Relaxed structures from a DFT study of the aqueous cleavage of the Si-Si bond of Si(SiH3)2(OH)-SiH3 (a cluster model of silicon) by F⁻; 6 further explicit waters

They can include metastable forms and fragments. Learned potentials proposed many of the starting structures.

The reactants' complex (1 F, 22 H, 7 O and 4 Si atoms, charge -1, singlet), relaxed in B3LYP-D4 in a continuum of water:
34
pbc="F F F"
O 0.221 0.514 0.087
Si 0.548 2.15 0.054
Si 0.262 2.927 2.252
Si 2.757 2.554 -0.653
Si -0.948 3.264 -1.382
F 0.432 -0.887 -1.948
O 1.439 -1.476 1.638
O 1.548 -2.974 -0.727
O -1.882 -2.038 -1.75
O -2.307 -0.575 0.611
O -0.97 -4.143 -0.138
O -1.097 -2.563 2.183
H 0.324 -0.034 -0.776
H -1.128 2.681 2.721
H 0.529 4.389 2.307
H 1.199 2.239 3.181
H 2.976 2.049 -2.036
H 3.031 4.016 -0.64
H 3.734 1.882 0.246
H -2.355 3.079 -0.932
H -0.835 2.744 -2.772
H -0.648 4.721 -1.402
H 1.602 -2.062 0.861
H 1.059 -0.673 1.219
H 1.192 -2.205 -1.24
H 0.744 -3.507 -0.534
H -2.371 -2.032 -2.586
H -1.009 -1.585 -1.929
H -2.349 -1.084 -0.229
H -1.462 -0.082 0.518
H -1.048 -3.687 0.732
H -1.386 -3.513 -0.766
H -0.175 -2.222 2.111
H -1.624 -1.871 1.72

The products' complex (1 F, 22 H, 7 O and 4 Si atoms, charge -1, singlet), relaxed in B3LYP-D4 in a continuum of water:
34
pbc="F F F"
O -0.311 -0.353 -0.798
Si 0.611 -1.513 -1.388
Si 1.147 -3.128 0.255
Si 2.503 -0.714 -2.567
Si 2.984 1.514 0.876
F -0.228 -2.365 -2.537
O -2.852 -0.764 -0.214
O -0.229 0.302 1.83
O -2.561 -1.18 2.476
O -1.137 2.796 0.976
O -0.446 2.14 -1.653
O -3.744 1.804 0.543
H -0.198 0.03 0.875
H 1.869 -4.297 -0.323
H -0.088 -3.635 0.916
H 2.018 -2.537 1.307
H 2.158 0.461 -3.415
H 3.581 -0.297 -1.629
H 3.07 -1.77 -3.452
H 2.086 1.853 -0.251
H 2.589 2.286 2.079
H 2.907 0.064 1.164
H -3.254 -1.367 -0.857
H -1.893 -0.647 -0.495
H -1.007 -0.181 2.182
H 4.38 1.867 0.51
H -3.228 -0.638 2.923
H -2.779 -1.109 1.515
H -0.801 1.968 1.395
H -0.864 2.693 0.034
H 0.459 2.419 -1.855
H -0.362 1.178 -1.381
H -3.512 0.903 0.233
H -2.869 2.217 0.727

An intermediate (1 F, 22 H, 7 O and 4 Si atoms, charge -1, singlet), relaxed in B3LYP-D4 in a continuum of water:
34
pbc="F F F"
O -0.598 -0.332 -1.07
Si 0.623 0.86 -1.339
Si 0.103 3.143 -1.092
Si 2.857 0.193 -1.681
Si 0.208 0.949 -3.78
F 0.892 0.738 0.484
O -0.196 -2.785 0.247
O -2.057 -2.384 2.308
O -0.221 -0.978 3.745
O 1.739 -1.509 1.8
O -2.686 -0.101 0.8
O -0.951 1.383 2.403
H -1.07 -0.602 -1.871
H 0.634 3.932 -2.241
H 0.592 3.797 0.155
H -1.38 3.313 -1.113
H 3.434 0.86 -2.883
H 2.891 -1.274 -1.956
H 3.794 0.439 -0.548
H 0.452 -0.338 -4.515
H -1.185 1.335 -4.188
H 1.091 1.945 -4.464
H -0.326 -1.943 -0.244
H -0.9 -2.772 0.932
H -1.439 -1.944 2.951
H -2.597 -3.002 2.823
H 0.544 -1.213 3.169
H -0.495 -0.095 3.402
H 1.577 -0.644 1.37
H 1.156 -2.108 1.277
H -2.605 -0.937 1.309
H -1.976 -0.164 0.123
H -0.21 1.279 1.77
H -1.694 0.957 1.915

An intermediate (1 F, 22 H, 7 O and 4 Si atoms, charge -1, singlet), relaxed in B3LYP-D4 in a continuum of water:
34
pbc="F F F"
O -0.78 -0.736 0.531
Si -1.644 -1.51 1.693
Si -2.43 -0.005 3.333
Si -0.358 -3.318 2.474
Si -1.277 2.357 0.209
F -2.982 -2.157 0.988
O 2.289 1.423 -2.716
O -0.423 1.232 -3.237
O 2.032 -0.743 0.453
O 2.393 1.936 -0.048
O 2.245 -1.364 -2.27
O -0.546 -1.365 -2.223
H 1.265 -1.473 -2.315
H -3.556 0.817 2.822
H -2.91 -0.777 4.512
H -1.326 0.887 3.773
H -1.161 -4.175 3.385
H 0.815 -2.794 3.22
H 0.122 -4.141 1.333
H -1.562 2.876 -1.198
H -2.32 3.17 0.953
H -0.07 3.246 0.498
H 2.89 1.988 -3.225
H -0.974 0.309 0.414
H -0.856 1.803 -2.578
H 0.543 1.376 -3.094
H 2.198 -1.044 -0.471
H 1.054 -0.775 0.533
H 1.56 2.373 0.204
H 2.374 1.71 -1.769
H 2.382 -0.43 -2.539
H 2.269 0.988 0.217
H -0.669 -1.227 -1.26
H -0.589 -0.456 -2.602
